Relaxed surfaces of MgHg2Te3 (Cc)

Miller indices refer to the conventional cell with roughly a = 8.1 Å, b = 13.9 Å, c = 8.1 Å, beta = 109.6°. A slab's termination, or an adsorbate's site, needn't be the most stable one. Unless it was free, the lattice is the bulk crystal's, which may come from another functional.

A (010) slab with N added as an adsorbate (8 Hg, 4 Mg, 1 N and 12 Te atoms, net moment 1 μB), relaxed in RPBE with the first 16 atoms held:
25
Lattice="8.2002 0 0 -2.7522 7.7427 0 0 0 26.2561" pbc="T T F"
Te 0.007 2.923 5.734
Te 2.698 6.726 5.701
Hg 7.895 0.201 6.536
Mg 2.413 4.081 6.602
Hg -1.286 3.786 8.134
Hg 1.413 7.675 8.074
Te 4.149 2.843 8.39
Te -1.334 6.718 8.444
Te 2.811 6.736 10.583
Te 0.021 2.83 10.667
Mg -2.692 7.711 10.791
Hg 2.772 3.823 10.858
Hg 1.396 7.694 12.898
Mg -1.315 3.84 12.965
Te -1.355 6.701 13.089
Te 4.187 2.865 13.173
Te -0.031 2.743 15.297
Te 2.756 6.708 15.409
Hg 2.654 3.762 15.635
Hg 5.459 7.379 15.761
Mg 3.617 0.384 16.956
N -0.996 7.332 17.112
Hg 6.458 3.636 17.352
Te 3.874 2.888 18.102
Te -0.724 6.042 18.624

A (010) slab with N added as an adsorbate (8 Hg, 4 Mg, 1 N and 12 Te atoms), relaxed in RPBE with the first 16 atoms held:
25
Lattice="8.2002 0 0 -2.7522 7.7427 0 0 0 26.2561" pbc="T T F"
Te 0.007 2.923 5.734
Te 2.698 6.726 5.701
Hg 7.895 0.201 6.536
Mg 2.413 4.081 6.602
Hg -1.286 3.786 8.134
Hg 1.413 7.675 8.074
Te 4.149 2.843 8.39
Te -1.334 6.718 8.444
Te 2.811 6.736 10.583
Te 0.021 2.83 10.667
Mg -2.692 7.711 10.791
Hg 2.772 3.823 10.858
Hg 1.396 7.694 12.898
Mg -1.315 3.84 12.965
Te -1.355 6.701 13.089
Te 4.187 2.865 13.173
Te 0.18 2.844 15.253
Te 2.731 6.752 15.355
Hg -2.723 7.682 15.606
Hg 3.117 3.831 15.76
Hg -1.392 4.245 17.055
Mg 1.09 7.639 17.406
Te -1.491 6.84 18.096
Te 4.171 3.267 18.375
N 4.267 1.379 18.636

A (010) slab with N added as an adsorbate (8 Hg, 4 Mg, 1 N and 12 Te atoms, net moment 1 μB), relaxed in RPBE with the first 16 atoms held:
25
Lattice="8.2002 0 0 -2.7522 7.7427 0 0 0 26.2561" pbc="T T F"
Te 0.007 2.923 5.734
Te 2.698 6.726 5.701
Hg 7.895 0.201 6.536
Mg 2.413 4.081 6.602
Hg -1.286 3.786 8.134
Hg 1.413 7.675 8.074
Te 4.149 2.843 8.39
Te -1.334 6.718 8.444
Te 2.811 6.736 10.583
Te 0.021 2.83 10.667
Mg -2.692 7.711 10.791
Hg 2.772 3.823 10.858
Hg 1.396 7.694 12.898
Mg -1.315 3.84 12.965
Te -1.355 6.701 13.089
Te 4.187 2.865 13.173
Te 0.216 2.833 15.219
Te 2.69 6.689 15.37
Hg 5.387 7.66 15.566
Hg 3.174 3.746 15.839
Hg -1.144 4.392 17.003
Mg 1.152 7.692 17.467
Te -1.482 6.914 18.053
Te 4.413 3.238 18.378
N 4.625 1.347 18.688

A (010) slab with N added as an adsorbate (8 Hg, 4 Mg, 1 N and 12 Te atoms, net moment 1 μB), relaxed in RPBE with the first 16 atoms held:
25
Lattice="8.2002 0 0 -2.7522 7.7427 0 0 0 26.2561" pbc="T T F"
Te 0.007 2.923 5.734
Te 2.698 6.726 5.701
Hg 7.895 0.201 6.536
Mg 2.413 4.081 6.602
Hg -1.286 3.786 8.134
Hg 1.413 7.675 8.074
Te 4.149 2.843 8.39
Te -1.334 6.718 8.444
Te 2.811 6.736 10.583
Te 0.021 2.83 10.667
Mg -2.692 7.711 10.791
Hg 2.772 3.823 10.858
Hg 1.396 7.694 12.898
Mg -1.315 3.84 12.965
Te -1.355 6.701 13.089
Te 4.187 2.865 13.173
Te 0.262 2.81 15.206
Te 2.688 6.829 15.434
Hg -2.728 7.677 15.527
Hg 3.151 3.943 15.784
N -0.494 2.963 17.1
Mg 3.848 0.59 17.256
Hg -1 4.922 17.597
Te 4.308 3.13 18.142
Te -1.456 7.492 18.125

A (010) slab (8 Hg, 4 Mg and 12 Te atoms), relaxed in RPBE with the first 16 atoms held:
24
Lattice="8.2002 0 0 -2.7522 7.7427 0 0 0 26.2561" pbc="T T F"
Te 0.007 2.923 5.734
Te 2.698 6.726 5.701
Hg 7.895 0.201 6.536
Mg 2.413 4.081 6.602
Hg -1.286 3.786 8.134
Hg 1.413 7.675 8.074
Te 4.149 2.843 8.39
Te -1.334 6.718 8.444
Te 2.811 6.736 10.583
Te 0.021 2.83 10.667
Mg -2.692 7.711 10.791
Hg 2.772 3.823 10.858
Hg 1.396 7.694 12.898
Mg -1.315 3.84 12.965
Te -1.355 6.701 13.089
Te 4.187 2.865 13.173
Te 0.041 2.843 15.309
Te 2.762 6.72 15.371
Hg -2.664 7.644 15.617
Hg 2.783 3.806 15.683
Mg 3.777 0.221 17.156
Hg 6.525 4.073 17.21
Te -1.377 6.793 18.025
Te 4.077 2.866 18.055

A (13-3) slab (20 Hg, 10 Mg and 30 Te atoms), relaxed in r2SCAN+rVV10 with the first 12 atoms held:
60
Lattice="13.7738 0 0 4.5768 12.9937 0 0 0 23.5825" pbc="T T F"
Te 0.572 0.756 11.761
Te 5.189 0.808 11.789
Te 9.723 0.792 11.821
Hg 2.865 2.412 11.795
Mg 7.466 2.418 11.772
Hg 12.052 2.408 11.782
Te 14.339 7.244 11.789
Te 5.18 7.307 11.79
Te 9.708 7.308 11.801
Mg 7.447 8.932 11.784
Hg 12.041 8.908 11.794
Hg 16.625 8.92 11.794
Te 5.166 0.692 6.934
Te 9.722 0.685 6.938
Te 9.727 7.178 6.939
Te 0.564 0.621 6.999
Te 14.281 7.123 7.03
Te 5.133 7.177 6.959
Mg 7.446 1.995 7.743
Hg 12.047 1.948 7.785
Hg 2.844 1.96 7.795
Hg 16.584 8.444 7.801
Hg 7.427 8.489 7.78
Mg 12.013 8.46 7.77
Mg 14.338 5.717 9.409
Hg 5.176 5.772 9.377
Hg 9.748 5.799 9.368
Mg 5.152 12.2 9.39
Hg 9.759 12.293 9.351
Hg 14.313 12.298 9.365
Te 2.853 4.117 9.531
Te 7.464 4.06 9.526
Te 12.049 4.109 9.52
Te 12.032 10.576 9.5
Te 16.622 10.62 9.522
Te 7.44 10.608 9.563
Te 7.453 4.061 14.018
Te 12.057 4.122 14.047
Te 2.86 4.105 14.084
Te 7.454 10.536 14.052
Te 12.056 10.607 14.058
Te 16.628 10.605 14.069
Mg 14.356 5.717 14.158
Hg 5.192 5.784 14.22
Hg 9.73 5.769 14.24
Mg 14.345 12.211 14.167
Hg 5.176 12.268 14.219
Hg 9.732 12.265 14.214
Hg 7.469 1.923 15.785
Mg 2.878 1.974 15.785
Hg 12.046 1.957 15.774
Hg 12.05 8.441 15.787
Hg 16.629 8.436 15.793
Mg 7.455 8.466 15.834
Te 9.77 0.614 16.574
Te 0.602 0.685 16.62
Te 5.136 0.665 16.633
Te 14.338 7.104 16.567
Te 5.174 7.167 16.645
Te 9.734 7.172 16.653

A (22-1) slab (16 Hg, 8 Mg and 24 Te atoms), relaxed in r2SCAN+rVV10 with the first 18 atoms held:
48
Lattice="7.9537 0 0 1.3119 15.2055 0 0 0 27.4741" pbc="T T F"
Te 0.951 2.668 11.278
Mg 2.293 15.128 11.706
Te 4.909 14.185 11.841
Hg 4.956 11.39 12.268
Te 7.624 10.481 12.431
Hg 7.6 7.682 12.838
Te 2.322 6.765 13
Hg 2.32 3.965 13.395
Te 4.987 3.032 13.505
Hg 4.966 0.243 13.969
Te 8.948 14.496 14.084
Mg 8.945 11.754 14.532
Te 3.595 10.785 14.683
Mg 3.625 8.04 15.111
Te 6.24 7.097 15.246
Hg 6.287 4.302 15.673
Te 1.002 3.393 15.836
Hg 0.978 0.594 16.243
Te 5.201 13.523 7.089
Te 7.826 9.801 7.591
Te 2.409 6.191 8.162
Hg 2.84 13.7 8.226
Mg 5.533 11.053 8.306
Te 5.095 2.567 8.716
Mg 7.998 7.374 8.854
Hg 2.667 3.73 9.379
Hg 5.886 15.189 9.418
Te 8.666 13.852 9.765
Hg 8.83 10.932 9.95
Te 3.649 10.141 10.08
Hg 3.518 7.275 10.507
Te 6.255 6.366 10.693
Mg 6.247 3.573 11.066
Te 5.007 14.855 16.401
Te 7.557 11.065 16.804
Hg 4.889 12.055 16.976
Te 2.257 7.205 17.382
Hg 7.577 8.29 17.502
Mg 5.511 1.123 17.925
Te 5.036 3.798 18.147
Mg 2.331 4.424 18.117
Hg 1.285 12.648 18.344
Te 7.898 0.137 18.838
Hg 3.906 8.798 18.905
Te 3.643 11.51 19.389
Hg 7.166 5.455 19.835
Te 6.362 8.04 19.991
Te 1.01 3.594 20.321

A (110) slab (8 Hg, 4 Mg and 12 Te atoms), relaxed in r2SCAN+rVV10 with the first 8 atoms held:
24
Lattice="7.9537 0 0 -1.3314 7.8633 0 0 0 26.699" pbc="T T F"
Te 0.951 2.836 11.579
Mg 6.301 3.774 11.862
Te 6.305 6.44 12.646
Hg 3.635 7.348 12.955
Te 4.987 2.2 13.744
Hg 2.32 3.089 14.049
Te 2.322 5.784 14.905
Hg -0.353 6.68 15.156
Te 0.986 3.783 6.993
Hg -0.834 5.455 7.951
Te 7.784 0.192 8.203
Hg 2.362 4.098 9.286
Hg 5.351 0.762 9.363
Te 5.089 3.55 9.413
Te 2.236 6.886 10.547
Mg 1.023 0.196 10.717
Te 0.996 1.511 16.101
Hg 6.099 1.968 16.247
Te 5.914 5.005 16.787
Mg 3.423 6.2 17.472
Mg 2.841 2.171 18.012
Hg 0.053 4.758 18.354
Te 5.133 0.84 18.581
Te 2.41 4.471 19.501

A (010) slab with CO added as an adsorbate (1 C, 8 Hg, 4 Mg, 1 O and 12 Te atoms), relaxed in r2SCAN+rVV10 with the first 12 atoms held:
26
Lattice="7.953 0 0 -2.6793 7.5113 0 0 0 25.8684" pbc="T T F"
Te -0.021 2.825 5.676
Te 2.608 6.551 5.652
Hg 7.645 0.204 6.571
Mg 2.31 3.976 6.582
Hg -1.255 3.663 8.022
Hg 1.383 7.444 7.984
Te 4.024 2.752 8.332
Te -1.278 6.502 8.377
Te 2.719 6.524 10.405
Te 0.022 2.75 10.469
Mg -2.608 7.478 10.65
Hg 2.685 3.699 10.721
Hg 1.323 7.473 12.626
Mg -1.261 3.716 12.729
Te -1.323 6.501 12.901
Te 4.06 2.774 12.966
Te 0.056 2.74 15.012
Te 2.667 6.509 15.01
Hg -2.611 7.405 15.338
Hg 2.722 3.693 15.378
Hg 6.293 3.954 16.814
Mg 3.77 0.12 16.973
Te 3.93 2.791 17.717
Te -1.377 6.58 17.691
C 2.347 6.734 18.696
O 2.959 6.295 19.529

A (010) slab with CO added as an adsorbate (1 C, 8 Hg, 4 Mg, 1 O and 12 Te atoms), relaxed in r2SCAN+rVV10 with the first 12 atoms held:
26
Lattice="7.953 0 0 -2.6793 7.5113 0 0 0 25.8684" pbc="T T F"
Te -0.021 2.825 5.676
Te 2.608 6.551 5.652
Hg 7.645 0.204 6.571
Mg 2.31 3.976 6.582
Hg -1.255 3.663 8.022
Hg 1.383 7.444 7.984
Te 4.024 2.752 8.332
Te -1.278 6.502 8.377
Te 2.719 6.524 10.405
Te 0.022 2.75 10.469
Mg -2.608 7.478 10.65
Hg 2.685 3.699 10.721
Hg 1.311 7.468 12.619
Mg -1.258 3.712 12.732
Te -1.328 6.496 12.903
Te 4.062 2.768 12.962
Te 0.058 2.736 15.016
Te 2.664 6.505 15.001
Hg -2.615 7.401 15.342
Hg 2.729 3.69 15.37
Hg 6.294 3.949 16.82
Mg 3.793 0.095 16.991
Te 3.931 2.775 17.713
Te -1.369 6.578 17.692
O 2.433 6.657 18.635
C 3.172 6.134 19.321
